Relaxed crystal structures

SrGeN (P4/nmm), relaxed in r2SCAN:
{"group": "P4/nmm", "origin": 2, "cell": {"a": 3.874, "c": 7.436}, "sites": [["Sr", "2c", 0.25, 0.25, 0.1643], ["Ge", "2c", 0.25, 0.25, 0.5737], ["N", "2c", 0.25, 0.25, 0.8185]]}
